Relaxed structures: I41/amd Sn(100) on I4/mmm Pt2Si(112)

4 cells of Sn(100) on 3 of Pt2Si(112), with [010] along [1-10]; the film is strained by −4.0% and −4.6% in the plane and +2.9% along its normal. The learned potential PET-MAD placed the film on the substrate, for up to three pairs of terminations. DFT then relaxed up to 6 Å on each side of the interface, with the rest of the substrate held and the rest of the film rigid, and the same atoms of each slab alone.

The interface (Pt36Si18Sn32), relaxed in r2SCAN+rVV10:
86
Lattice="0 5.569 0 -12.2293 0 0 0 0 35.84" pbc="T T F"
Si -9.815 2.789 7.037
Si -5.739 2.789 7.037
Si -1.663 2.789 7.037
Pt -11.853 1.43 7.151
Pt -7.777 1.43 7.151
Pt -3.7 1.43 7.151
Pt -11.852 4.143 7.154
Pt -7.776 4.143 7.154
Pt -3.699 4.143 7.154
Si -11.867 0.004 9.042
Si -7.79 0.004 9.042
Si -3.714 0.004 9.042
Pt -9.825 1.387 9.108
Pt -5.749 1.387 9.108
Pt -1.672 1.387 9.108
Pt -9.825 4.186 9.111
Pt -5.749 4.186 9.111
Pt -1.672 4.186 9.111
Pt -11.895 1.393 11.102
Pt -7.819 1.393 11.102
Pt -3.742 1.393 11.102
Si -9.859 2.785 11.095
Si -5.783 2.785 11.095
Si -1.706 2.785 11.095
Pt -11.896 4.177 11.102
Pt -7.819 4.177 11.102
Pt -3.743 4.177 11.102
Pt -9.854 1.39 13.104
Pt -5.78 1.39 13.125
Pt -1.714 1.39 13.108
Pt -9.854 4.178 13.104
Pt -5.78 4.179 13.126
Pt -1.715 4.178 13.108
Si -11.899 5.568 13.072
Si -7.818 5.568 13.112
Si -3.745 5.568 13.119
Pt -11.898 1.407 15.047
Pt -11.898 4.156 15.045
Pt -7.852 1.395 15.109
Pt -3.715 1.39 15.126
Pt -7.852 4.17 15.111
Pt -3.715 4.175 15.129
Si -9.854 2.782 15.171
Si -5.778 2.784 15.155
Si -1.718 2.783 15.177
Si -11.891 5.564 16.974
Pt -5.792 1.369 17.082
Pt -5.793 4.191 17.091
Si -7.823 5.567 17.133
Pt -9.902 1.39 17.213
Pt -1.651 1.386 17.21
Pt -9.902 4.175 17.213
Pt -1.648 4.173 17.215
Si -3.751 5.566 17.174
Sn -11.873 2.773 18.874
Sn -8.806 2.759 19.542
Sn -5.741 2.76 19.466
Sn -2.7 2.764 19.522
Sn -10.279 5.545 19.86
Sn -7.156 5.54 19.893
Sn -4.189 5.542 19.947
Sn -1.094 5.554 19.868
Sn -5.612 2.747 22.654
Sn -2.531 2.75 22.675
Sn -11.726 2.746 22.753
Sn -8.679 2.744 22.752
Sn -10.415 5.529 22.917
Sn -7.348 5.527 22.884
Sn -4.294 5.532 22.899
Sn -1.234 5.533 22.92
Sn -11.917 2.746 25.844
Sn -8.86 2.746 25.844
Sn -5.802 2.746 25.844
Sn -2.745 2.746 25.844
Sn -10.171 5.528 25.847
Sn -7.113 5.528 25.847
Sn -4.056 5.528 25.847
Sn -0.999 5.528 25.847
Sn -11.64 2.749 28.836
Sn -8.583 2.749 28.836
Sn -5.526 2.749 28.836
Sn -2.469 2.749 28.836
Sn -10.443 5.535 28.843
Sn -7.386 5.535 28.843
Sn -4.329 5.535 28.843
Sn -1.271 5.535 28.843

The strained slab of I41/amd Sn(100) alone (Sn32), relaxed in r2SCAN+rVV10:
32
Lattice="0 5.569 0 -12.2293 0 0 0 0 22.4" pbc="T T F"
Sn -5.548 2.741 6.746
Sn -11.663 2.741 6.756
Sn -8.606 2.741 6.753
Sn -2.491 2.74 6.756
Sn -10.361 5.525 6.759
Sn -7.303 5.525 6.765
Sn -4.246 5.526 6.763
Sn -1.189 5.526 6.761
Sn -11.807 2.739 9.701
Sn -8.749 2.74 9.699
Sn -5.692 2.74 9.694
Sn -2.635 2.739 9.701
Sn -10.213 5.524 9.704
Sn -7.156 5.524 9.708
Sn -4.098 5.524 9.707
Sn -1.041 5.524 9.705
Sn -11.88 2.739 12.705
Sn -8.823 2.739 12.705
Sn -5.765 2.739 12.705
Sn -2.708 2.739 12.705
Sn -10.134 5.521 12.707
Sn -7.077 5.521 12.707
Sn -4.019 5.521 12.707
Sn -0.962 5.521 12.707
Sn -11.604 2.742 15.696
Sn -8.546 2.742 15.696
Sn -5.489 2.742 15.696
Sn -2.432 2.742 15.696
Sn -10.406 5.527 15.703
Sn -7.349 5.527 15.703
Sn -4.292 5.527 15.703
Sn -1.234 5.527 15.703
